Relaxed surfaces of TiVMoN3 (R3)

Miller indices refer to the conventional cell with roughly a = 4.9 Å, c = 8.2 Å. A slab's termination, or an adsorbate's site, needn't be the most stable one. Unless it was free, the lattice is the bulk crystal's, which may come from another functional.

A (11-20) slab (5 Mo, 15 N, 5 Ti and 5 V atoms), relaxed in r2SCAN with the first 12 atoms held:
30
Lattice="3.9177 0 0 1.7758 5.8738 0 0 0 25.2721" pbc="T T F"
N 0.957 0.98 10.614
N 2.84 2.952 10.595
N 4.757 4.892 10.586
Ti 0.012 0.012 12.222
V 1.898 1.959 12.222
Mo 3.799 3.919 12.222
N 1.952 0.015 13.031
N 3.869 1.955 13.022
N 1.845 3.917 13.05
Mo 2.911 0.982 14.659
Ti 0.9 2.949 14.659
V 2.786 4.895 14.659
Mo 3.793 3.922 7.379
Ti 1.797 5.872 7.355
V 1.895 1.986 7.489
N 1.946 0.036 8.116
N 3.869 1.93 8.091
N 1.851 3.927 8.156
Mo 2.913 0.98 9.786
Ti 0.901 2.954 9.786
V 2.779 4.896 9.779
N 2.849 2.961 15.449
N 0.957 0.976 15.477
N 4.745 4.889 15.458
V 1.915 1.946 17.126
Mo 3.791 3.916 17.133
Ti 3.923 0.035 17.207
N 3.864 1.996 17.713
N 1.835 3.857 17.743
N 1.959 0.027 17.759

A (01-12) slab (5 Mo, 15 N, 5 Ti and 5 V atoms), relaxed in r2SCAN with the first 10 atoms held:
30
Lattice="3.9177 0 0 0 4.8724 0 0 0 28.3937" pbc="T T F"
V 1.131 2.436 12.233
N 3.079 3.236 12.229
Ti 2.13 0 13.224
N 0.19 0.809 13.227
Mo 3.149 2.436 14.193
N 1.185 3.264 14.191
V 0.244 0 15.17
N 2.191 0.8 15.166
Ti 1.242 2.436 16.161
N 3.22 3.245 16.164
N 1.787 0.761 7.38
Ti 3.761 0.06 7.451
Mo 1.074 2.413 8.322
N 2.994 3.298 8.376
N 0.009 0.798 9.286
V 1.983 4.841 9.3
Ti 3.021 2.448 10.279
N 1.082 3.235 10.293
Mo 0.116 0 11.262
N 2.062 0.825 11.265
N 0.303 0.822 17.116
Mo 2.257 4.871 17.122
V 3.268 2.451 18.12
N 1.301 3.221 18.106
N 2.363 0.804 19.087
Ti 0.371 4.857 19.092
N 3.279 3.279 19.993
Mo 1.332 2.419 20.076
V 2.379 0.032 20.89
N 0.601 0.772 21.019

A (11-23) slab (6 Mo, 18 N, 6 Ti and 6 V atoms), relaxed in r2SCAN with the first 12 atoms held:
36
Lattice="3.9177 0 0 -0.8879 7.8766 0 0 0 24.1028" pbc="T T F"
N 0.049 1.471 10.99
N 1.078 4.112 11.004
N 2.073 6.749 10.983
V 2.019 0.73 11.292
Ti 3.018 3.36 11.303
Mo 0.119 5.982 11.294
N 2.073 2.228 12.8
N 3.079 4.827 12.807
N 0.19 7.467 12.821
Mo 0.119 1.461 13.111
V 1.131 4.086 13.108
Ti 2.13 6.716 13.119
N 3.786 0.091 7.428
N 0.776 2.654 7.412
N 1.867 5.321 7.443
V 2.97 1.824 7.741
Ti -0.005 4.522 7.656
Mo 1.09 7.156 7.696
N 1.977 0.754 9.214
N 2.952 3.414 9.166
N 0.056 5.979 9.168
Ti 0.002 0 9.491
Mo 0.988 2.634 9.454
V 1.997 5.252 9.454
N 3.086 0.298 14.637
N 0.199 2.946 14.64
N 1.202 5.586 14.65
Ti 2.121 2.202 14.94
Mo 3.153 4.822 14.946
V 0.24 7.446 14.926
N 1.196 1.043 16.388
N -0.639 6.312 16.447
N 2.229 3.642 16.489
V 0.216 2.859 16.625
Mo 3.161 0.314 16.681
Ti 1.281 5.595 16.692

A (2-1-13) slab (6 Mo, 18 N, 6 Ti and 6 V atoms), relaxed in r2SCAN with the first 12 atoms held:
36
Lattice="3.9177 0 0 0.8879 7.8766 0 0 0 24.099" pbc="T T F"
Ti 1.788 2.195 10.994
Mo 0.769 4.817 10.986
V 3.674 7.441 10.983
N 3.728 1.445 11.299
N 2.733 4.048 11.292
N 1.727 6.698 11.278
Mo 0.769 0.296 12.802
V 3.674 2.92 12.8
Ti 2.676 5.55 12.811
N 1.727 2.177 13.095
N 0.698 4.801 13.116
N 3.621 7.404 13.109
Ti 0.924 3.389 7.406
Mo 3.802 5.998 7.41
V 1.887 0.68 7.488
N 2.855 2.616 7.64
N 0.888 7.872 7.633
N 1.888 5.236 7.698
V 2.782 4.085 9.148
Mo 3.789 1.469 9.155
Ti 1.786 6.705 9.185
N 0.848 3.35 9.427
N 1.852 0.695 9.48
N 3.743 5.966 9.473
Ti 2.684 1.029 14.627
Mo 1.643 3.648 14.634
V 4.544 6.269 14.646
N 0.712 0.286 14.91
N 3.62 2.895 14.913
N 2.61 5.525 14.928
V 0.754 1.737 16.345
Mo 2.573 7.064 16.413
Ti 3.593 4.397 16.455
N 2.524 0.966 16.665
N 1.474 3.532 16.695
N 4.408 6.248 16.663

A (3-1-21) slab (7 Mo, 21 N, 7 Ti and 7 V atoms), relaxed in r2SCAN with the first 16 atoms held:
42
Lattice="3.9177 0 0 1.2541 9.1413 0 0 0 25.4146" pbc="T T F"
V 4.161 7.549 10.756
N 1.078 2.412 11.024
Mo 1.007 0.297 11.279
N 3.079 4.279 11.55
Ti 3.018 2.193 11.803
N 1.185 6.177 12.046
V 1.131 4.069 12.322
N 3.22 8.073 12.59
Mo 3.149 5.959 12.844
N 3.967 0.799 13.115
Ti 1.242 7.855 13.368
N 2.073 2.697 13.612
V 2.019 0.589 13.887
N 4.108 4.593 14.155
Mo 4.037 2.479 14.41
N 2.191 6.46 14.68
N 1.221 7.325 7.509
V 1.249 5.493 7.822
N 1.952 0.225 8.04
Mo 3.179 7.303 8.195
Ti 3.909 0.074 8.584
N 3.929 2.082 8.576
N 2.02 4.011 8.928
V 2.006 1.845 9.153
N 4.108 5.896 9.445
Mo 4 3.726 9.669
N 2.215 7.756 10.01
Ti 2.134 5.663 10.256
N 2.962 0.507 10.49
Ti 2.127 4.376 14.92
N 4.224 8.357 15.171
V 4.155 6.231 15.444
N 1.105 1.121 15.763
Mo 2.279 8.142 15.989
N 3.078 2.94 16.285
Ti 3.058 0.836 16.589
N 1.134 4.864 16.742
V 1.133 2.877 16.861
N 3.155 6.652 17.308
Mo 3.082 4.642 17.488
N 1.301 8.692 17.752
Ti 1.114 6.878 17.978

A (12-32) slab (7 Mo, 21 N, 7 Ti and 7 V atoms), relaxed in r2SCAN with the first 16 atoms held:
42
Lattice="6.1363 0 0 1.1338 6.1485 0 0 0 25.0916" pbc="T T F"
N 6.059 0.617 10.828
Mo 2.916 5.744 10.812
V 3.558 3.05 11.306
N 1.713 4.065 11.299
Ti 4.217 0.362 11.808
N 2.349 1.398 11.798
Mo 5.984 3.813 12.298
N 4.125 4.835 12.314
V 0.49 1.119 12.792
N 4.782 2.135 12.785
Ti 2.283 4.579 13.294
N 6.551 5.616 13.284
Mo 2.916 1.883 13.784
N 1.056 2.904 13.8
N 1.713 0.204 14.271
V 4.692 5.337 14.278
Ti 7.152 6.096 7.479
Mo 1.703 3.444 7.911
N 6.118 4.528 7.911
N 0.633 1.721 8.349
V 2.356 0.805 8.475
Ti 4.277 4.227 8.78
N 2.373 5.26 8.76
Mo 4.86 1.521 9.329
N 3.02 2.561 9.307
V 6.634 4.983 9.833
N 4.778 6 9.807
Ti 1.152 2.296 10.334
N 5.406 3.35 10.295
N 3.493 3.689 14.74
Ti 5.365 2.644 14.785
N 4.126 0.963 15.25
Mo 7.128 6.078 15.281
N 5.871 4.405 15.674
V 1.637 3.428 15.815
N 0.326 1.722 16.305
Ti 2.221 0.791 16.351
N 2.247 5.123 16.594
Mo 4.093 4.313 16.705
V 4.547 1.359 17.143
N 3.103 2.539 17.109
N 4.734 6.007 17.552

A (21-31) slab (7 Mo, 21 N, 7 Ti and 7 V atoms), relaxed in r2SCAN with the first 16 atoms held:
42
Lattice="3.9177 0 0 -1.2541 9.1413 0 0 0 25.3812" pbc="T T F"
N 0.957 0.075 10.753
V 2.786 4.069 10.999
N 2.84 1.981 11.261
Mo 0.769 5.959 11.522
N 0.839 3.852 11.77
Ti 2.676 7.855 12.046
N 2.733 5.736 12.319
V 1.898 0.589 12.565
N 0.698 7.642 12.827
Mo -0.119 2.479 13.087
N -0.049 0.373 13.335
Ti 1.788 4.375 13.612
N 1.845 2.256 13.884
V -0.244 6.251 14.13
N -0.19 4.162 14.392
Mo 1.657 8.14 14.653
Ti 2.58 8.826 7.44
N 2.747 7.036 7.712
V 1.825 1.899 8.026
N 0.649 9.072 8.089
Mo -0.106 3.734 8.477
N -0.061 1.668 8.612
Ti 1.847 5.741 8.833
N 1.859 3.574 9.174
V -0.241 7.551 9.435
N -0.165 5.46 9.667
Mo 2.907 0.313 9.951
N 1.726 7.335 10.211
Ti 0.902 2.194 10.499
N 1.716 6.031 14.897
Ti 0.888 0.91 15.174
N -0.294 7.905 15.43
V 2.757 2.811 15.715
N 2.827 0.688 15.981
Mo 0.76 4.669 16.257
N 0.772 2.549 16.439
Ti 2.673 6.528 16.822
N 2.695 4.426 16.859
V 0.681 8.374 17.189
N 0.713 6.387 17.367
Mo -0.013 1.09 17.676
N 2.637 8.364 17.87

A (10-10) slab (8 Mo, 24 N, 8 Ti and 8 V atoms), relaxed in r2SCAN with the first 24 atoms held:
48
Lattice="4.8724 0 0 0 8.1803 0 0 0 24.5722" pbc="T T F"
Ti 0 0.017 10.179
N 1.609 1.37 10.184
V 0 2.728 10.179
N 1.627 4.096 10.163
Mo 0 5.458 10.179
N 1.636 6.823 10.19
V 2.436 0.001 11.585
N 4.064 1.37 11.57
Mo 2.436 2.731 11.585
N 4.072 4.096 11.596
Ti 2.436 5.471 11.585
N 4.045 6.823 11.591
Mo 0 0.004 12.992
N 1.636 1.37 13.003
Ti 0 2.744 12.992
N 1.609 4.096 12.997
V 0 5.454 12.992
N 1.627 6.823 12.976
Ti 2.436 0.017 14.398
N 4.045 1.37 14.404
V 2.436 2.728 14.398
N 4.064 4.096 14.383
Mo 2.436 5.458 14.398
N 4.072 6.823 14.409
Ti 0.132 5.451 7.4
V 0.111 0.031 7.535
N 1.497 1.338 7.465
Mo 0.107 2.721 7.464
N 1.546 4.118 7.498
N 1.492 6.839 7.472
Mo 2.428 0.004 8.731
N 4.029 4.107 8.749
N 4.039 6.799 8.709
N 4.051 1.384 8.778
Ti 2.435 2.751 8.771
V 2.399 5.445 8.75
V 4.869 -0.001 15.814
N 1.61 1.381 15.809
Mo 4.849 2.732 15.846
Ti 0 5.473 15.817
N 1.586 6.82 15.831
N 1.622 4.096 15.861
Mo 2.53 -0.001 17.108
N 3.969 1.343 17.123
N 3.939 4.122 17.106
V 2.632 5.488 17.063
N 3.952 6.827 17.073
Ti 2.516 2.751 17.165
